Relaxed point defects in BeZnGe2As4 (I-42m)

Each is one defect in a periodic cell, named by the atoms that it adds and removes. Nearby atoms may have rearranged, and its site needn't be the most stable one. Unless it was free, the lattice is the bulk crystal's, which may come from another functional.

One interstitial Mg atom (As24Be6Ge12MgZn6, charge +2), relaxed in r2SCAN:
49
Lattice="2.7687 -8.306 -5.4933 2.7687 8.306 -5.4933 8.306 -2.7687 5.4933" pbc="T T T"
Ge 8.18 -0.011 -8.26
Ge 5.552 -2.771 -8.246
Ge 5.54 2.763 -8.232
As 4.093 1.461 -6.756
As 4.107 -4.056 -6.741
As 6.971 -1.462 -6.742
Zn 5.457 5.457 -5.587
Zn 5.55 -5.534 -5.499
Be 8.308 -2.757 -5.514
Zn 5.526 0.002 -5.485
Be 2.779 2.763 -5.511
Be 8.259 2.78 -5.465
Be 2.785 8.269 -5.465
Zn 11.078 0.005 -5.344
As 4.057 -6.966 -4.25
As 12.538 -4.079 -4.199
As 6.979 -4.046 -4.242
As 4.075 -1.459 -4.222
As 9.598 -1.478 -4.198
As 6.991 1.438 -4.214
As 4.069 4.061 -4.211
Ge 8.334 -5.401 -2.762
Ge 5.534 -2.748 -2.755
Ge 5.53 2.743 -2.76
Ge 8.294 5.407 -2.767
Mg 8.305 -8.306 -2.666
Ge 11.096 -2.751 -2.74
Ge 2.784 -0.014 -2.749
Ge 8.304 0.002 -2.74
As 9.794 -9.792 -1.268
As 6.819 -6.813 -1.27
As 4.242 -4.227 -1.291
As 1.297 -1.304 -1.286
As 6.858 -1.321 -1.267
As 4.214 1.318 -1.27
As 9.785 1.296 -1.284
As 6.815 4.201 -1.262
As 9.792 -4.186 -1.245
Be 5.534 -0.004 -0.057
Zn 8.398 2.833 -0.095
Be 11.079 -5.531 -0.015
Zn 8.302 -2.762 0.003
As 6.87 -4.26 1.246
As 4.16 -1.383 1.217
As 9.803 -1.341 1.249
As 6.919 1.375 1.222
As 9.8 -6.826 1.29
Ge 8.311 -5.548 2.741
Ge 8.446 0.009 2.729

One interstitial Mg atom (As24Be6Ge12MgZn6), relaxed in r2SCAN:
49
Lattice="2.7687 -8.306 -5.4933 2.7687 8.306 -5.4933 8.306 -2.7687 5.4933" pbc="T T T"
Ge 5.698 -2.639 -8.021
As 4.088 -4.094 -6.804
As 4.151 1.465 -6.798
As 7.179 -1.273 -6.644
Be 2.835 2.738 -5.589
Zn 5.54 -5.522 -5.524
Be 2.798 -2.766 -5.55
Be 8.34 -2.744 -5.467
Zn 5.553 0.045 -5.454
Zn 10.998 0.078 -5.455
Be 2.761 8.233 -5.48
As 4.1 -7.017 -4.268
As 4.102 -1.464 -4.252
As 7.013 -4.074 -4.244
As 12.585 -4.127 -4.163
As 9.625 -1.44 -4.189
As 7.019 1.483 -4.204
As 4.091 4.127 -4.193
Ge 5.605 -8.24 -2.769
Ge 2.805 -5.544 -2.805
Ge 8.376 -5.49 -2.804
Ge 5.543 -2.78 -2.766
Ge 2.802 -0.005 -2.796
Ge 5.489 2.72 -2.773
Ge 8.24 5.483 -2.755
Ge 11.1 -2.758 -2.746
Ge 8.251 -0.042 -2.726
As 6.891 -6.778 -1.318
As 4.215 -4.222 -1.289
As 9.785 -4.202 -1.284
As 1.312 -1.295 -1.303
As 4.202 1.302 -1.293
As 9.764 1.33 -1.322
As 6.735 4.241 -1.343
As 6.808 -1.324 -1.231
As 9.425 -10.053 -0.962
Zn 8.228 2.884 -0.157
Be 5.541 -5.522 -0.036
Zn 8.314 -2.767 -0.029
Zn 2.777 -2.738 -0.036
Be 5.521 0.027 -0.031
As 9.793 -6.838 1.236
As 9.824 -1.356 1.216
As 6.85 -4.215 1.255
As 4.242 -1.291 1.257
As 6.853 1.315 1.251
Mg 9.597 1.35 1.465
Ge 8.338 -5.518 2.701
Ge 8.086 -0.312 2.965
